Relaxed structures: P-3m1 Nd2O2S(01-11) on Fd-3m Si(100)

4 cells of Nd2O2S(01-11) on 8 of Si(100), with [1-213] along [011]; the film is strained by +0.3% and −2.5% in the plane and +0.8% along its normal. The learned potential PET-MAD placed the film on the substrate, for up to three pairs of terminations. DFT then relaxed up to 6 Å on each side of the interface, with the rest of the substrate held and the rest of the film rigid, and the same atoms of each slab alone.

The interface (16 H, 48 Nd, 48 O, 24 S and 136 Si atoms), relaxed in r2SCAN+rVV10:
272
Lattice="-7.6806 0 0 -3.8403 -15.3612 0 0 0 56" pbc="T T F"
H -9.598 -13.702 6.896
H -5.758 -13.702 6.896
H -9.598 -9.861 6.896
H -5.758 -9.861 6.896
H -5.758 -6.021 6.896
H -1.918 -6.021 6.896
H -5.758 -2.181 6.896
H -1.918 -2.181 6.896
H -9.606 -11.671 8.046
H -5.766 -11.671 8.046
H -9.606 -7.83 8.046
H -5.766 -7.83 8.046
H -5.766 -3.99 8.046
H -1.926 -3.99 8.046
H -5.766 -0.15 8.046
H -1.926 -0.15 8.046
Si -9.601 -13.138 8.27
Si -5.761 -13.138 8.27
Si -9.601 -9.298 8.27
Si -5.761 -9.298 8.27
Si -5.761 -5.457 8.27
Si -1.92 -5.457 8.27
Si -5.761 -1.617 8.27
Si -1.92 -1.617 8.27
Si -7.682 -13.466 9.561
Si -3.842 -13.466 9.561
Si -7.682 -9.625 9.561
Si -3.842 -9.625 9.561
Si -7.682 -5.785 9.561
Si -3.842 -5.785 9.561
Si -7.682 -1.945 9.561
Si -3.842 -1.945 9.561
Si -7.68 -11.543 10.917
Si -3.84 -11.543 10.917
Si -7.68 -7.703 10.917
Si -3.84 -7.703 10.917
Si -7.68 -3.863 10.917
Si -3.84 -3.863 10.917
Si -7.68 -0.022 10.917
Si -3.84 -0.022 10.917
Si -9.601 -15.359 12.274
Si -5.761 -15.359 12.274
Si -9.601 -11.519 12.274
Si -5.761 -11.519 12.274
Si -5.761 -7.679 12.274
Si -1.921 -7.679 12.274
Si -5.761 -3.838 12.274
Si -1.921 -3.838 12.274
Si -9.601 -13.441 13.628
Si -5.76 -13.441 13.628
Si -9.601 -9.601 13.628
Si -5.76 -9.601 13.628
Si -5.76 -5.76 13.628
Si -1.92 -5.76 13.628
Si -5.76 -1.92 13.628
Si -1.92 -1.92 13.628
Si -7.681 -13.441 14.986
Si -3.84 -13.441 14.986
Si -7.681 -9.601 14.986
Si -3.84 -9.601 14.986
Si -7.681 -5.76 14.986
Si -3.84 -5.76 14.986
Si -7.681 -1.92 14.986
Si -3.84 -1.92 14.986
Si -7.681 -11.521 16.344
Si -3.84 -11.521 16.344
Si -7.681 -7.681 16.344
Si -3.84 -7.681 16.344
Si -7.681 -3.84 16.344
Si -3.84 -3.84 16.344
Si -3.84 0 16.344
Si 0 0 16.344
Si -9.601 -11.521 17.701
Si -5.76 -11.521 17.701
Si -5.76 -7.681 17.701
Si -1.92 -7.681 17.701
Si -5.76 -3.84 17.701
Si -1.92 -3.84 17.701
Si -5.76 0 17.701
Si -1.92 0 17.701
Si -9.601 -13.441 19.059
Si -5.76 -13.441 19.059
Si -9.601 -9.601 19.059
Si -5.76 -9.601 19.059
Si -5.76 -5.76 19.059
Si -1.92 -5.76 19.059
Si -5.76 -1.92 19.059
Si -1.92 -1.92 19.059
Si -7.681 -13.441 20.417
Si -3.84 -13.441 20.417
Si -7.681 -9.601 20.417
Si -3.84 -9.601 20.417
Si -7.681 -5.76 20.417
Si -3.84 -5.76 20.417
Si -7.681 -1.92 20.417
Si -3.84 -1.92 20.417
Si -7.681 -11.521 21.775
Si -3.84 -11.521 21.775
Si -7.681 -7.681 21.775
Si -3.84 -7.681 21.775
Si -7.681 -3.84 21.775
Si -3.84 -3.84 21.775
Si -3.84 0 21.775
Si 0 0 21.775
Si -9.601 -11.521 23.132
Si -5.76 -11.521 23.132
Si -5.76 -7.681 23.132
Si -1.92 -7.681 23.132
Si -5.76 -3.84 23.132
Si -1.92 -3.84 23.132
Si -5.76 0 23.132
Si -1.92 0 23.132
Si -9.601 -13.441 24.49
Si -5.76 -13.441 24.49
Si -9.601 -9.601 24.49
Si -5.76 -9.601 24.49
Si -5.76 -5.76 24.49
Si -1.92 -5.76 24.49
Si -5.76 -1.92 24.49
Si -1.92 -1.92 24.49
Si -7.676 -13.507 25.85
Si -3.829 -13.347 25.836
Si -7.688 -5.786 25.809
Si -7.69 -1.928 25.797
Si -7.677 -9.68 25.854
Si -3.846 -9.524 25.861
Si -3.843 -5.771 25.916
Si -3.832 -1.94 25.912
Si -3.852 -15.336 27.062
Si -7.73 -7.717 27.131
Si -7.747 -3.854 27.133
Si -7.601 -11.633 27.221
Si -3.809 -11.411 27.221
Si -3.934 -7.667 27.347
Si -3.874 -3.859 27.311
Si -3.731 -0.02 27.299
Si -5.788 -0.042 28.453
Si -5.576 -15.296 28.624
Si -9.541 -11.568 28.564
Si -5.689 -11.562 28.615
Si -9.591 -7.765 28.601
Si -5.875 -3.937 28.604
Si -1.897 -3.807 28.602
Si -5.963 -7.658 28.65
Si -6.632 -1.966 29.493
Si -10.073 -13.539 29.762
Si -8.784 -9.687 29.802
Si -6.385 -9.647 29.834
Si -1.452 -5.799 29.796
Si -1.274 -1.901 29.843
Si -6.629 -5.742 29.902
Si -4.95 -13.407 29.952
O -9.049 -13.661 31.123
O -2.181 -5.865 31.349
O -9.198 -9.743 31.471
O -3.572 -2.119 32.033
Nd -2.96 -8.094 32.412
Nd -3.932 -4.27 32.388
Nd -5.048 -0.468 32.382
Nd -9.829 -11.948 32.478
S -6.545 -2.917 32.585
Nd -6.09 -13.038 32.73
S -4.505 -10.544 32.7
Nd -7.074 -9.256 32.745
S -5.433 -6.83 32.697
S -3.714 -14.506 32.838
Nd -7.947 -5.372 32.786
Nd -1.529 -1.566 32.8
O -6.902 -15.052 33.391
O -7.732 -11.441 33.387
O -8.622 -7.58 33.424
O -1.896 -3.863 33.488
O -3.341 -8.254 34.717
O -4.365 -4.43 34.714
O -10.118 -12.107 34.773
O -5.348 -0.595 34.751
Nd -10.679 -14.306 35.543
Nd -3.925 -10.437 35.533
Nd -4.875 -6.611 35.518
Nd -5.861 -2.764 35.492
S -6.495 -9.097 35.649
S -5.553 -12.903 35.66
S -7.451 -5.258 35.657
S -0.786 -1.421 35.686
Nd -8.104 -11.572 35.806
Nd -9.044 -7.719 35.808
Nd -2.359 -3.891 35.806
Nd -3.344 -0.024 35.777
O -8.627 -13.734 36.587
O -9.575 -9.892 36.584
O -2.859 -6.069 36.583
O -3.845 -2.218 36.568
O -11.111 -14.451 37.846
O -4.391 -10.611 37.846
O -5.351 -6.77 37.846
O -6.311 -2.93 37.846
Nd -4.939 -12.831 38.612
Nd -5.899 -8.99 38.612
Nd -6.859 -5.15 38.612
Nd -7.819 -1.31 38.612
S -6.531 -15.255 38.755
S -7.491 -11.415 38.755
S -8.451 -7.574 38.755
S -1.731 -3.734 38.755
Nd -9.082 -13.846 38.9
Nd -10.042 -10.006 38.9
Nd -3.322 -6.165 38.9
Nd -4.282 -2.325 38.9
O -10.59 -12.226 39.667
O -3.87 -8.386 39.667
O -4.83 -4.546 39.667
O -5.79 -0.706 39.667
O -5.367 -12.919 40.931
O -6.327 -9.079 40.931
O -7.287 -5.238 40.931
O -0.566 -1.398 40.931
Nd -5.915 -15.139 41.697
Nd -6.875 -11.299 41.697
Nd -7.835 -7.458 41.697
Nd -1.115 -3.618 41.697
S -8.467 -13.723 41.84
S -9.427 -9.883 41.84
S -2.707 -6.042 41.84
S -3.667 -2.202 41.84
Nd -3.337 -12.314 41.985
Nd -4.298 -8.474 41.985
Nd -5.258 -4.634 41.985
Nd -6.218 -0.793 41.985
O -3.885 -14.535 42.753
O -4.846 -10.695 42.753
O -5.806 -6.854 42.753
O -6.766 -3.014 42.753
O -6.321 -15.222 44.075
O -7.281 -11.382 44.075
O -8.242 -7.542 44.075
O -1.521 -3.701 44.075
Nd -7.844 -13.568 44.831
Nd -8.804 -9.727 44.831
Nd -2.084 -5.887 44.831
Nd -3.044 -2.047 44.831
S -10.412 -12.197 44.99
S -3.692 -8.357 44.99
S -4.652 -4.517 44.99
S -5.612 -0.676 44.99
Nd -4.324 -14.673 45.188
Nd -5.285 -10.833 45.188
Nd -6.245 -6.993 45.188
Nd -7.205 -3.152 45.188
O -5.829 -13.023 45.99
O -6.789 -9.183 45.99
O -7.749 -5.343 45.99
O -1.029 -1.502 45.99
O -8.321 -13.704 47.133
O -9.281 -9.864 47.133
O -2.56 -6.024 47.133
O -3.521 -2.183 47.133
Nd -9.806 -12.041 47.918
Nd -3.086 -8.201 47.918
Nd -4.046 -4.361 47.918
Nd -5.006 -0.521 47.918
S -3.688 -14.507 48.363
Nd -6.33 -13.174 48.364
S -4.648 -10.667 48.363
Nd -7.29 -9.334 48.364
S -5.608 -6.826 48.363
Nd -8.25 -5.493 48.364
S -6.568 -2.986 48.363
Nd -1.529 -1.653 48.364
O -7.864 -11.528 48.959
O -8.824 -7.688 48.959
O -2.104 -3.848 48.959
O -3.064 -0.007 48.959

The strained slab of P-3m1 Nd2O2S(01-11) alone (48 Nd, 48 O and 24 S atoms), relaxed in r2SCAN+rVV10:
120
Lattice="-7.6806 0 0 -3.8403 -15.3612 0 0 0 30.72" pbc="T T F"
O -8.369 -13.317 6.873
O -9.329 -9.477 6.873
O -2.608 -5.637 6.873
O -3.568 -1.797 6.873
S -3.888 -14.175 7.512
Nd -9.865 -11.659 7.49
S -4.848 -10.335 7.512
Nd -3.144 -7.819 7.49
S -5.809 -6.495 7.512
Nd -4.104 -3.979 7.49
S -6.769 -2.654 7.512
Nd -5.064 -0.138 7.49
Nd -6.419 -12.807 7.902
Nd -7.379 -8.967 7.902
Nd -8.339 -5.127 7.902
Nd -1.619 -1.286 7.902
O -6.924 -14.977 8.657
O -7.884 -11.137 8.657
O -8.844 -7.296 8.657
O -2.123 -3.456 8.657
O -10.395 -11.819 9.787
O -3.675 -7.979 9.787
O -4.635 -4.139 9.787
O -5.595 -0.298 9.787
Nd -10.931 -14.005 10.547
Nd -4.21 -10.165 10.547
Nd -5.17 -6.325 10.547
Nd -6.13 -2.484 10.547
S -5.818 -12.646 10.747
S -6.778 -8.806 10.747
S -7.738 -4.965 10.747
S -1.017 -1.125 10.747
Nd -7.431 -15.122 10.911
Nd -8.391 -11.282 10.911
Nd -9.351 -7.441 10.911
Nd -2.631 -3.601 10.911
O -8.925 -13.458 11.645
O -9.885 -9.618 11.645
O -3.164 -5.778 11.645
O -4.124 -1.937 11.645
O -3.697 -14.154 12.909
O -4.657 -10.314 12.909
O -5.617 -6.474 12.909
O -6.577 -2.634 12.909
Nd -5.205 -12.534 13.675
Nd -6.166 -8.694 13.675
Nd -7.126 -4.853 13.675
Nd -0.405 -1.013 13.675
S -6.798 -14.958 13.818
S -7.758 -11.118 13.818
S -8.718 -7.278 13.818
S -1.997 -3.437 13.818
Nd -9.348 -13.55 13.963
Nd -2.628 -9.709 13.963
Nd -3.588 -5.869 13.963
Nd -4.548 -2.029 13.963
O -3.176 -11.93 14.731
O -4.136 -8.09 14.731
O -5.096 -4.249 14.731
O -6.056 -0.409 14.731
O -5.633 -12.622 15.995
O -6.593 -8.782 15.995
O -7.553 -4.942 15.995
O -0.832 -1.101 15.995
Nd -6.181 -14.842 16.76
Nd -7.141 -11.002 16.76
Nd -8.101 -7.162 16.76
Nd -1.381 -3.321 16.76
S -8.733 -13.426 16.903
S -9.694 -9.586 16.903
S -2.973 -5.746 16.903
S -3.933 -1.905 16.903
Nd -3.604 -12.018 17.049
Nd -4.564 -8.177 17.049
Nd -5.524 -4.337 17.049
Nd -6.484 -0.497 17.049
O -4.152 -14.238 17.816
O -5.112 -10.398 17.816
O -6.072 -6.558 17.816
O -7.032 -2.717 17.816
O -6.588 -14.926 19.138
O -7.548 -11.085 19.138
O -8.508 -7.245 19.138
O -1.787 -3.405 19.138
Nd -8.11 -13.271 19.894
Nd -9.07 -9.431 19.894
Nd -2.35 -5.59 19.894
Nd -3.31 -1.75 19.894
S -2.998 -11.901 20.053
S -3.958 -8.06 20.053
S -4.918 -4.22 20.053
S -5.878 -0.38 20.053
Nd -4.591 -14.377 20.251
Nd -5.551 -10.536 20.251
Nd -6.511 -6.696 20.251
Nd -7.471 -2.856 20.251
O -6.095 -12.727 21.053
O -7.056 -8.886 21.053
O -8.016 -5.046 21.053
O -1.295 -1.206 21.053
O -8.587 -13.408 22.196
O -9.547 -9.567 22.196
O -2.827 -5.727 22.196
O -3.787 -1.887 22.196
Nd -10.073 -11.745 22.981
Nd -3.352 -7.905 22.981
Nd -4.312 -4.064 22.981
Nd -5.272 -0.224 22.981
S -3.954 -14.21 23.427
Nd -6.596 -12.877 23.427
S -4.914 -10.37 23.427
Nd -7.556 -9.037 23.427
S -5.874 -6.53 23.427
Nd -8.516 -5.197 23.427
S -6.834 -2.689 23.427
Nd -1.795 -1.357 23.427
O -7.17 -15.072 24.022
O -8.13 -11.232 24.022
O -9.091 -7.391 24.022
O -2.37 -3.551 24.022
